Relaxed point defects in BaPdS2 (Cmcm)

Each is one defect in a periodic cell, named by the atoms that it adds and removes. Nearby atoms may have rearranged, and its site needn't be the most stable one. Unless it was free, the lattice is the bulk crystal's, which may come from another functional.

One S vacancy (Ba16Pd16S31), relaxed in r2SCAN+rVV10:
63
Lattice="6.782 -10.6636 0 6.782 10.6636 0 -20.3459 0 11.2006" pbc="T T T"
Pd 3.425 5.338 0.002
Pd 6.59 -10.605 0.091
S 1.805 -4.346 1.4
S 5.041 -4.35 1.4
Ba 3.419 -1.66 1.4
S 8.239 0.966 1.4
S 4.979 1.062 1.4
S -1.761 1.183 1.4
Ba 0.038 3.692 1.4
Ba 6.744 3.715 1.4
S 1.811 6.364 1.4
S 5.024 6.376 1.4
Ba 3.466 9.094 1.4
Pd -0.192 0.059 2.709
Pd 3.418 -5.361 2.802
Pd 6.637 -0.007 2.813
Pd 3.425 5.338 2.798
S 1.565 -0.849 3.896
S -5.251 -0.989 4.142
S 1.795 -6.367 4.197
S -1.732 -6.316 4.204
Ba 0.059 -3.672 4.175
Ba -3.375 1.586 4.2
S -1.76 4.288 4.214
S 1.814 4.266 4.173
Ba 0.028 6.915 4.196
S -1.703 -1.114 4.313
S -1.654 9.582 4.298
Ba 3.521 1.621 4.386
Pd 0.047 0.032 5.476
Pd -3.367 -5.341 5.595
Pd -3.373 5.317 5.604
Pd -6.781 -0.034 5.658
S -1.561 1.041 6.928
Ba -6.719 -6.94 6.989
S -8.542 -4.34 7.002
S -4.983 -4.299 6.994
Ba -10.119 -1.63 7.032
Ba -3.337 -1.63 6.969
S -11.923 0.983 6.971
S -5.141 0.983 7.03
Ba -6.719 3.723 7.012
S -8.542 6.324 6.999
S -4.983 6.365 7.007
S -8.343 1.041 7.073
Pd -13.563 -0.034 8.342
Pd -10.149 -5.341 8.406
Pd -10.155 5.317 8.396
Pd -6.735 0.032 8.524
Ba -10.043 -9.042 9.615
S -15.218 -1.082 9.703
S -8.485 -1.114 9.688
S -11.75 -6.398 9.828
S -8.514 -6.316 9.796
Ba -13.536 -3.749 9.805
Ba -6.723 -3.672 9.826
Ba -10.157 1.586 9.801
S -11.769 4.297 9.804
S -8.542 4.288 9.787
S -12.033 -0.989 9.858
S -11.999 9.814 10.105
Pd -16.927 -5.361 11.198
Pd -13.709 -0.007 11.188
